Relaxed crystal structures

CsMoO2F3 (Imma), relaxed in r2SCAN:
{"group": "Imma", "cell": {"a": 5.614, "b": 6.41, "c": 14.284}, "sites": [["Cs", "4e", 0, 0.25, 0.6297], ["Mo", "4e", 0, 0.25, 0.1351], ["O", "8i", 0.2356, 0.25, 0.0607], ["F", "4c", 0.25, 0.25, 0.25], ["F", "8h", 0, 0.0394, 0.8332]]}

Li4Mo3O8 (R3m), relaxed in r2SCAN:
{"group": "R3m", "cell": {"a": 5.69, "c": 14.992}, "sites": [["Mo", "9b", 0.4821, 0.5179, 0], ["Li", "3a", 0, 0, 0.5095], ["Li", "9b", 0.496, 0.504, 0.4979], ["O", "3a", 0, 0, 0.2357], ["O", "3a", 0, 0, 0.7433], ["O", "9b", 0.4916, 0.5084, 0.2606], ["O", "9b", 0.5074, 0.4926, 0.7511]]}

Mg4MoO3N2 (P63/mmc), relaxed in r2SCAN:
{"group": "P6_3/mmc", "cell": {"a": 2.939, "c": 25.112}, "sites": [["O", "2a", 0, 0, 0], ["Mg", "4f", "1/3", "2/3", 0.0485], ["O", "4f", "2/3", "1/3", 0.097], ["Mg", "4e", 0, 0, 0.1456], ["N", "4f", "1/3", "2/3", 0.1988], ["Mo", "2d", "2/3", "1/3", 0.25]]}

Al4Mo3O3N6 (P321), relaxed in r2SCAN:
{"group": "P321", "cell": {"a": 4.883, "c": 7.251}, "sites": [["O", "3e", 0.3087, 0, 0], ["Al", "2c", 0, 0, 0.1706], ["Al", "2d", "1/3", "2/3", 0.1257], ["N", "6g", 0.6625, -0.0163, 0.3185], ["Mo", "3f", 0.3391, 0, 0.5]]}

Be4MoO3N2 (Pmn21), relaxed in r2SCAN:
{"group": "Pmn2_1", "cell": {"a": 2.763, "b": 11.727, "c": 4.858}, "sites": [["Mo", "2a", 0, 0.0031, 0.6667], ["N", "2a", 0, 0.1147, 0.009], ["N", "2a", 0, 0.8884, -0.0132], ["Be", "2a", 0, 0.1708, 0.345], ["Be", "2a", 0, 0.2698, 0.9555], ["Be", "2a", 0, 0.5341, 0.3374], ["Be", "2a", 0, 0.6535, 0.9651], ["O", "2a", 0, 0.3031, 0.3115], ["O", "2a", 0, 0.5137, -0.016], ["O", "2a", 0, 0.6778, 0.3161]]}

Be4MoO3N2 (P3m1), relaxed in r2SCAN:
{"group": "P3m1", "cell": {"a": 2.773, "c": 11.576}, "sites": [["Mo", "1c", "2/3", "1/3", 0], ["N", "1a", 0, 0, 0.108], ["Be", "1a", 0, 0, 0.2531], ["O", "1b", "1/3", "2/3", 0.3008], ["Be", "1b", "1/3", "2/3", 0.4396], ["O", "1a", 0, 0, 0.4883], ["Be", "1a", 0, 0, 0.6272], ["O", "1b", "1/3", "2/3", 0.6753], ["Be", "1b", "1/3", "2/3", 0.8136], ["N", "1a", 0, 0, 0.8754]]}
